Relaxed crystal structures

CsGdBeTe3 (Cmcm), relaxed in r2SCAN+rVV10:
{"group": "Cmcm", "cell": {"a": 4.31, "b": 16.759, "c": 11.648}, "sites": [["Cs", "4c", 0, 0.2619, 0.25], ["Gd", "4a", 0, 0, 0], ["Be", "4c", 0, 0.5412, 0.25], ["Te", "4c", 0, 0.9487, 0.25], ["Te", "8f", 0, 0.3787, 0.5724]]}

BaGdCuTe3 (Cmcm), relaxed in r2SCAN+rVV10:
{"group": "Cmcm", "cell": {"a": 4.428, "b": 14.796, "c": 11.43}, "sites": [["Ba", "4c", 0, 0.2513, 0.25], ["Gd", "4a", 0, 0, 0], ["Cu", "4c", 0, 0.5332, 0.25], ["Te", "4c", 0, 0.9306, 0.25], ["Te", "8f", 0, 0.3618, 0.5633]]}

EuLuCuTe3 (Cmcm), relaxed in r2SCAN+rVV10:
{"group": "Cmcm", "cell": {"a": 4.256, "b": 14.195, "c": 11.079}, "sites": [["Eu", "4c", 0, 0.2434, 0.25], ["Lu", "4a", 0, 0, 0], ["Cu", "4c", 0, 0.5296, 0.25], ["Te", "4c", 0, 0.9193, 0.25], ["Te", "8f", 0, 0.3584, 0.5625]]}

CaCuScTe3 (Cmcm), relaxed in r2SCAN+rVV10:
{"group": "Cmcm", "cell": {"a": 4.148, "b": 13.952, "c": 10.869}, "sites": [["Ca", "4c", 0, 0.2383, 0.25], ["Sc", "4a", 0, 0, 0], ["Cu", "4c", 0, 0.528, 0.25], ["Te", "4c", 0, 0.9147, 0.25], ["Te", "8f", 0, 0.3597, 0.5607]]}

AgCaScTe3 (Cmcm), relaxed in r2SCAN+rVV10:
{"group": "Cmcm", "cell": {"a": 4.216, "b": 14.172, "c": 11.049}, "sites": [["Ca", "4c", 0, 0.2324, 0.25], ["Sc", "4a", 0, 0, 0], ["Ag", "4c", 0, 0.5285, 0.25], ["Te", "4c", 0, 0.9033, 0.25], ["Te", "8f", 0, 0.3581, 0.5508]]}

AgSrScTe3 (Cmcm), relaxed in r2SCAN+rVV10:
{"group": "Cmcm", "cell": {"a": 4.319, "b": 14.434, "c": 11.082}, "sites": [["Sr", "4c", 0, 0.2381, 0.25], ["Sc", "4a", 0, 0, 0], ["Ag", "4c", 0, 0.5326, 0.25], ["Te", "4c", 0, 0.9138, 0.25], ["Te", "8f", 0, 0.3611, 0.5457]]}

EuCuScTe3 (Cmcm), relaxed in r2SCAN+rVV10:
{"group": "Cmcm", "cell": {"a": 4.208, "b": 14.064, "c": 10.862}, "sites": [["Eu", "4c", 0, 0.242, 0.25], ["Sc", "4a", 0, 0, 0], ["Cu", "4c", 0, 0.5303, 0.25], ["Te", "4c", 0, 0.9207, 0.25], ["Te", "8f", 0, 0.3606, 0.5572]]}

LiSrScTe3 (Cmcm), relaxed in r2SCAN+rVV10:
{"group": "Cmcm", "cell": {"a": 4.329, "b": 14.335, "c": 10.952}, "sites": [["Sr", "4c", 0, 0.2463, 0.25], ["Sc", "4a", 0, 0, 0], ["Li", "4c", 0, 0.5264, 0.25], ["Te", "4c", 0, 0.921, 0.25], ["Te", "8f", 0, 0.3636, 0.553]]}

LiSrLuTe3 (Cmcm), relaxed in r2SCAN+rVV10:
{"group": "Cmcm", "cell": {"a": 4.385, "b": 14.448, "c": 11.19}, "sites": [["Sr", "4c", 0, 0.2463, 0.25], ["Lu", "4a", 0, 0, 0], ["Li", "4c", 0, 0.5252, 0.25], ["Te", "4c", 0, 0.9186, 0.25], ["Te", "8f", 0, 0.3614, 0.5583]]}
